Relaxed surfaces of La2IClO2 (P4mm)

Miller indices refer to the conventional cell with roughly a = 4.1 Å, c = 8.0 Å. A slab's termination, or an adsorbate's site, needn't be the most stable one. Unless it was free, the lattice is the bulk crystal's, which may come from another functional.

A (101) slab (4 Cl, 4 I, 8 La and 8 O atoms), relaxed in r2SCAN with the first 9 atoms held:
24
Lattice="4.1283 0 0 0 9.1736 0 0 0 29.6953" pbc="T T F"
La 2.064 8.549 12.476
La 0 5.469 13.236
O 2.064 6.581 13.796
Cl 2.064 3.396 14.502
I 0 0.181 15.193
O 0 5.652 15.639
La 2.064 6.691 16.163
La 0 3.611 16.922
O 2.064 4.723 17.482
I 0 3.743 7.702
O 0 0.067 8.321
La 2.064 1.135 8.695
La 0 7.289 9.6
O 2.064 8.356 10.045
Cl 2.064 5.234 10.833
I 0 1.977 11.411
O 0 7.52 11.944
Cl 2.064 1.58 18.154
I 0 7.489 18.91
O 0 3.851 19.308
La 2.064 4.843 19.826
La 0 1.863 20.679
O 2.064 3.021 21.108
Cl 2.064 9.162 21.688

A (111) slab (5 Cl, 5 I, 10 La and 10 O atoms), relaxed in r2SCAN with the first 9 atoms held:
30
Lattice="5.8383 0 0 2.9191 8.6967 0 0 0 28.5806" pbc="T T F"
Cl 2.919 4.562 12.081
La 5.838 5.769 12.511
La 2.919 8.037 13.32
I 2.919 1.17 13.971
O 4.379 6.452 14.304
O 7.298 6.452 14.304
Cl 5.838 3.582 14.831
La 2.919 4.789 15.261
La 5.838 7.058 16.069
I 2.919 3.139 7.86
La 5.838 1.322 8.133
O 4.254 8.525 8.87
O 7.422 8.525 8.87
Cl 5.838 5.527 9.438
La 2.919 6.767 9.793
La 2.919 0.273 10.512
I 5.838 2.218 11.223
O 4.369 7.441 11.548
O 7.308 7.441 11.548
I 5.838 0.151 16.74
O 4.366 5.477 17.04
O 7.311 5.477 17.04
Cl 2.919 2.435 17.349
La 5.838 3.797 18.015
La 2.919 5.983 18.852
O 1.583 4.26 19.632
O 4.255 4.26 19.632
I 5.838 7.772 19.705
La 2.919 2.634 20.2
Cl 5.838 1.597 20.36

A (100) slab (8 Cl, 8 I, 16 La and 16 O atoms), relaxed in r2SCAN with the first 18 atoms held:
48
Lattice="4.1283 0 0 0 16.3843 0 0 0 32.1531" pbc="T T F"
O 0 1.257 14.012
La 2.064 2.421 14.012
Cl 2.064 6.923 14.012
O 0 9.449 14.012
La 2.064 10.613 14.012
Cl 2.064 15.115 14.012
La 0 0.013 16.077
O 2.064 1.257 16.077
I 0 4.363 16.077
La 0 8.205 16.077
O 2.064 9.449 16.077
I 0 12.555 16.077
O 0 1.257 18.141
La 2.064 2.421 18.141
Cl 2.064 6.923 18.141
O 0 9.449 18.141
La 2.064 10.613 18.141
Cl 2.064 15.115 18.141
I 0 4.549 7.557
O 2.064 8.905 7.897
La 0 7.825 8.097
La 2.064 2.52 9.875
O 0 9.24 9.91
La 2.064 10.311 9.891
O 0 1.594 9.956
Cl 2.064 6.745 10.109
Cl 2.064 15.252 10.07
I 0 12.393 11.673
La 0 0.119 11.786
O 2.064 1.428 11.918
I 0 4.441 12.009
O 2.064 9.346 11.952
La 0 8.064 12.09
I 0 12.633 20.144
La 0 16.257 20.063
O 2.064 1.153 20.201
O 2.064 9.62 20.235
La 0 8.311 20.367
I 0 4.201 20.48
Cl 2.064 14.938 22.044
Cl 2.064 7.06 22.083
O 0 1.048 22.243
O 0 9.786 22.197
La 2.064 2.119 22.262
La 2.064 10.712 22.278
La 0 16.017 24.057
O 2.064 0.713 24.256
I 0 12.741 24.597

A (103) slab (5 Cl, 5 I, 10 La and 10 O atoms), relaxed in r2SCAN with the first 12 atoms held:
30
Lattice="4.1283 0 0 0 14.8491 0 0 0 26.2016" pbc="T T F"
La 2.064 11.02 11.068
O 2.064 8.656 11.236
I 0 13.813 11.549
O 0 6.935 12.375
Cl 2.064 2.098 12.545
La 0 4.527 12.476
La 2.064 7.577 13.345
O 2.064 5.213 13.514
I 0 10.37 13.827
O 0 3.492 14.653
La 0 1.083 14.753
Cl 2.064 13.504 14.823
Cl 2.064 9.057 7.761
O 0 13.701 7.854
La 0 11.431 8.033
La 2.064 14.489 8.758
I 0 2.253 8.927
O 2.064 12.093 8.937
Cl 2.064 5.625 10.139
O 0 10.366 10.086
La 0 7.945 10.253
La 2.064 4.144 15.64
O 2.064 1.788 15.767
I 0 6.896 16.1
O 0 0.104 16.924
Cl 2.064 10.461 17.087
La 0 12.551 17.164
La 2.064 0.715 17.857
O 2.064 13.361 18.125
I 0 3.403 18.55
